Relaxed structures from a DFT study of P substituting for Si at the Σ5 (310)[001] symmetric tilt grain boundary in fluorite NiSi2

They can include metastable forms and reference structures, such as a clean host or a free molecule. Learned potentials proposed many of the starting structures, and made any amorphous part.

A periodic cell (Ni56PSi111), relaxed in r2SCAN with the first 26 atoms held:
168
Lattice="5.3861 8.5162 0 -5.3861 8.5162 0 0 0 24.5604" pbc="T T T"
Ni -2.555 5.174 0.981
Ni 2.831 5.174 0.981
Si -3.897 9 1.099
Si 1.489 9.001 1.099
Si -1.43 9.138 1.162
Si 3.956 9.138 1.162
Ni 0.074 2.162 1.95
Ni 0.074 10.678 1.95
Ni -0.148 6.167 22.592
Ni -0.148 14.683 22.592
Si -3.992 10.443 22.722
Si 1.394 10.443 22.722
Si -1.388 10.543 22.737
Si 3.998 10.544 22.737
Si -1.474 4.523 23.595
Si -1.474 13.039 23.595
Si 1.407 4.787 23.678
Ni -2.56 8.873 23.684
Ni 2.826 8.874 23.684
Si 1.407 13.303 23.678
Ni -4.142 7.049 24.383
Si -1.248 7.027 24.362
Ni 1.244 7.049 24.383
Si 4.138 7.027 24.362
Si 0.133 2.947 24.469
Si 0.133 11.463 24.469
Si -3.951 6.647 2.029
Si 1.432 6.646 2.031
Si -1.297 6.66 2.141
Si 4.086 6.665 2.14
Si -1.291 3.992 2.631
Si 1.468 4 2.636
Si -1.289 12.509 2.627
Si 1.469 12.514 2.638
Ni -2.604 8.311 3.021
Ni 2.775 8.315 3.024
Ni 0.084 5.718 3.659
Si -3.972 10.013 3.682
Si -1.246 10.021 3.716
Si 1.41 10.019 3.693
Si 4.14 10.022 3.716
Ni 0.086 14.238 3.65
Ni -2.607 11.729 4.493
Ni 2.778 11.729 4.504
Si -3.979 7.417 4.585
Si -1.244 7.435 4.629
Si 1.399 7.421 4.586
Si 4.144 7.435 4.624
Si -1.272 4.879 5.332
Si 1.435 4.872 5.323
Si -1.271 13.396 5.317
Si 1.436 13.395 5.321
Ni 0.097 0.618 5.434
Ni 0.09 9.14 5.44
Si -1.276 2.315 6.208
Si 1.457 2.315 6.178
Si -1.286 10.838 6.211
Si 1.46 10.835 6.21
Ni -2.624 6.565 6.271
Ni 2.76 6.562 6.259
Ni 0.084 4.016 7.003
Ni 0.086 12.535 6.987
Si -3.973 8.265 7.122
Si -1.277 8.28 7.115
Si 1.417 8.269 7.116
Si 4.119 8.262 7.108
Si -1.27 5.682 7.919
Si 1.39 5.727 7.907
Ni 2.801 9.943 7.927
Ni -2.6 9.961 7.938
Si -1.28 14.181 7.909
Si 1.4 14.203 7.916
P 1.429 3.149 8.666
Si -1.28 3.158 8.722
Si -1.209 11.668 8.722
Si 1.44 11.665 8.69
Ni 0.026 7.401 8.78
Ni 0.024 15.883 8.776
Ni 2.744 4.782 9.549
Ni -2.62 4.813 9.565
Si -3.971 9.031 9.622
Si 1.424 9.079 9.604
Si -1.312 9.13 9.814
Si 4.09 9.123 9.801
Ni 0.19 2.36 10.294
Ni 0.166 10.855 10.33
Si -1.393 6.58 10.447
Si 3.981 6.559 10.434
Si -4.005 6.479 10.465
Si 1.377 6.482 10.457
Si 1.485 12.501 11.329
Si -1.391 3.729 11.389
Si 1.482 4.007 11.376
Ni -2.815 8.134 11.424
Ni 2.577 8.141 11.402
Si -1.412 12.233 11.393
Si -4.081 10.021 12.068
Ni -1.264 9.988 12.101
Si 1.283 10.002 12.083
Ni 4.148 9.989 12.079
Si -0.132 5.575 12.203
Si -0.132 14.076 12.187
Ni -2.808 11.863 13.295
Ni 2.582 11.855 13.265
Si 1.445 7.89 13.445
Si -1.479 8.032 13.389
Si 3.915 8.031 13.376
Si -3.954 7.895 13.45
Ni -0.063 6.357 14.241
Ni -0.065 14.861 14.23
Si -1.417 10.377 14.318
Si 3.974 10.376 14.303
Si -4.089 10.362 14.416
Si 1.313 10.368 14.42
Si -1.455 4.517 14.923
Si 1.303 4.524 14.923
Si -1.453 13.031 14.932
Si 1.307 13.036 14.911
Ni -2.774 8.718 15.306
Ni 2.623 8.718 15.3
Ni -0.076 2.794 15.934
Ni -0.069 11.307 15.937
Si -4.132 7.008 15.997
Si -1.406 7.016 15.973
Si 1.26 7.014 16.001
Si 3.983 7.012 15.969
Ni -2.767 5.306 16.783
Ni 2.621 5.308 16.788
Si -4.135 9.598 16.909
Si -1.398 9.615 16.867
Si 1.256 9.595 16.907
Si 3.989 9.616 16.867
Si -1.426 3.639 17.602
Si 1.281 3.637 17.604
Si -1.423 12.156 17.602
Si 1.283 12.152 17.607
Ni -0.091 7.895 17.714
Ni -0.092 16.409 17.713
Si -1.451 6.197 18.491
Si 1.283 6.199 18.489
Ni -2.753 10.473 18.547
Ni 2.633 10.471 18.548
Si -1.451 14.714 18.494
Si 1.283 14.714 18.487
Ni -0.076 4.496 19.274
Ni -0.075 13.013 19.276
Si -4.117 8.765 19.388
Si -1.417 8.767 19.396
Si 1.269 8.765 19.39
Si 3.969 8.765 19.395
Si -1.397 2.825 20.197
Si 1.272 2.835 20.193
Ni -2.799 7.081 20.205
Ni 2.585 7.081 20.207
Si -1.397 11.342 20.197
Si 1.272 11.35 20.193
Si -1.438 5.362 20.967
Si 1.25 5.354 20.995
Si -1.439 13.878 20.968
Si 1.251 13.871 20.995
Ni -0.037 1.127 21.054
Ni -0.038 9.644 21.055
Ni -2.772 12.219 21.838
Ni 2.615 12.219 21.838
Si -1.416 7.945 21.877
Si 3.97 7.945 21.878
Si -4.075 7.907 22.084
Si 1.311 7.908 22.085

A periodic cell (Ni56PSi111), relaxed in r2SCAN with the first 26 atoms held:
168
Lattice="5.3861 8.5162 0 -5.3861 8.5162 0 0 0 24.5604" pbc="T T T"
Ni -2.555 5.174 0.981
Ni 2.831 5.174 0.981
Si -3.897 9 1.099
Si 1.489 9.001 1.099
Si -1.43 9.138 1.162
Si 3.956 9.138 1.162
Ni 0.074 2.162 1.95
Ni 0.074 10.678 1.95
Ni -0.148 6.167 22.592
Ni -0.148 14.683 22.592
Si -3.992 10.443 22.722
Si 1.394 10.443 22.722
Si -1.388 10.543 22.737
Si 3.998 10.544 22.737
Si -1.474 4.523 23.595
Si -1.474 13.039 23.595
Si 1.407 4.787 23.678
Ni -2.56 8.873 23.684
Ni 2.826 8.874 23.684
Si 1.407 13.303 23.678
Ni -4.142 7.049 24.383
Si -1.248 7.027 24.362
Ni 1.244 7.049 24.383
Si 4.138 7.027 24.362
Si 0.133 2.947 24.469
Si 0.133 11.463 24.469
Si -3.951 6.648 2.031
Si 1.435 6.649 2.031
Si -1.299 6.664 2.141
Si 4.088 6.664 2.14
Si -1.291 3.995 2.632
Si 1.467 4 2.639
Si -1.292 12.51 2.633
Si 1.468 12.515 2.638
Ni -2.607 8.316 3.024
Ni 2.782 8.316 3.023
Ni 0.086 5.724 3.654
Si -3.974 10.018 3.694
Si -1.247 10.026 3.717
Si 1.415 10.02 3.689
Si 4.141 10.023 3.721
Ni 0.086 14.239 3.653
Ni -2.614 11.73 4.507
Ni 2.776 11.73 4.503
Si -3.981 7.421 4.588
Si -1.242 7.439 4.629
Si 1.407 7.421 4.586
Si 4.145 7.439 4.63
Si -1.273 4.885 5.325
Si 1.432 4.883 5.327
Si -1.274 13.401 5.324
Si 1.435 13.397 5.323
Ni 0.1 0.624 5.445
Ni 0.102 9.144 5.433
Si -1.275 2.327 6.21
Si 1.456 2.328 6.217
Si -1.274 10.839 6.206
Si 1.459 10.842 6.212
Ni -2.626 6.566 6.271
Ni 2.762 6.569 6.27
Ni 0.077 4.033 7.007
Ni 0.082 12.543 6.998
Si -3.962 8.271 7.126
Si -1.26 8.276 7.107
Si 1.426 8.277 7.117
Si 4.122 8.275 7.121
Si -1.271 5.695 7.926
Si 1.405 5.702 7.923
Ni -2.577 9.958 7.928
Ni 2.805 9.965 7.929
Si -1.266 14.204 7.913
Si 1.4 14.215 7.917
Si -1.254 3.179 8.727
Si 1.449 3.163 8.689
Si -1.241 11.684 8.719
Si 1.445 11.681 8.692
Ni 0.045 7.405 8.778
Ni 0.037 15.91 8.797
Ni -2.629 4.834 9.585
Ni 2.779 4.819 9.57
Si -3.963 9.105 9.6
Si 1.427 9.099 9.605
Si -1.3 9.14 9.809
Si 4.083 9.144 9.806
Ni 0.158 2.363 10.315
Ni 0.161 10.882 10.328
Si -3.982 6.522 10.447
Si -1.379 6.607 10.449
Si 3.988 6.592 10.442
Si 1.385 6.501 10.462
Si 1.473 4.012 11.325
Si 1.491 12.5 11.336
Si -1.389 3.745 11.405
Ni -2.822 8.17 11.411
Ni 2.581 8.154 11.409
Si -1.414 12.246 11.393
Si -4.113 10.036 12.079
Ni -1.241 10 12.104
Si 1.261 10.003 12.09
Ni 4.132 10.012 12.094
P -0.12 14.06 12.094
Si -0.124 5.586 12.198
Ni -2.815 11.866 13.26
Ni 2.566 11.868 13.269
Si -3.955 7.927 13.443
Si 1.441 7.898 13.448
Si -1.478 8.042 13.381
Si 3.913 8.063 13.379
Ni -0.068 14.84 14.135
Ni -0.064 6.362 14.237
Si -1.429 10.383 14.316
Si 3.965 10.394 14.313
Si -4.079 10.374 14.422
Si 1.312 10.367 14.426
Si -1.453 4.519 14.926
Si 1.297 4.526 14.917
Si -1.463 13.021 14.92
Si 1.301 13.027 14.915
Ni -2.778 8.714 15.301
Ni 2.627 8.717 15.302
Ni -0.074 2.796 15.936
Si -4.139 6.984 15.949
Si 3.988 6.989 15.92
Ni -0.078 11.298 15.938
Si -1.407 7.016 15.973
Si 1.259 7.014 16.001
Ni -2.774 5.303 16.776
Ni 2.624 5.305 16.777
Si -4.137 9.596 16.905
Si -1.403 9.607 16.868
Si 1.256 9.59 16.908
Si 3.992 9.616 16.866
Si -1.428 3.639 17.602
Si 1.283 3.636 17.605
Si 1.279 12.147 17.605
Si -1.426 12.151 17.604
Ni -0.091 7.891 17.714
Ni -0.092 16.388 17.674
Si -1.457 6.195 18.487
Si 1.287 6.197 18.484
Ni -2.757 10.469 18.548
Ni 2.634 10.469 18.547
Si -1.451 14.709 18.487
Si 1.282 14.71 18.483
Ni -0.076 4.499 19.27
Ni -0.076 13.008 19.275
Si -4.121 8.754 19.372
Si -1.417 8.764 19.396
Si 1.268 8.763 19.39
Si 3.972 8.755 19.378
Si -1.397 2.825 20.195
Si 1.27 2.834 20.192
Ni -2.802 7.08 20.203
Ni 2.588 7.08 20.204
Si -1.399 11.339 20.197
Si 1.273 11.347 20.194
Ni -0.038 1.121 21.043
Si -1.438 5.362 20.966
Si 1.25 5.354 20.993
Si -1.438 13.878 20.966
Si 1.25 13.87 20.993
Ni -0.038 9.643 21.056
Ni -2.773 12.219 21.838
Ni 2.616 12.219 21.838
Si -1.418 7.943 21.876
Si 3.97 7.944 21.876
Si -4.075 7.907 22.084
Si 1.312 7.907 22.083
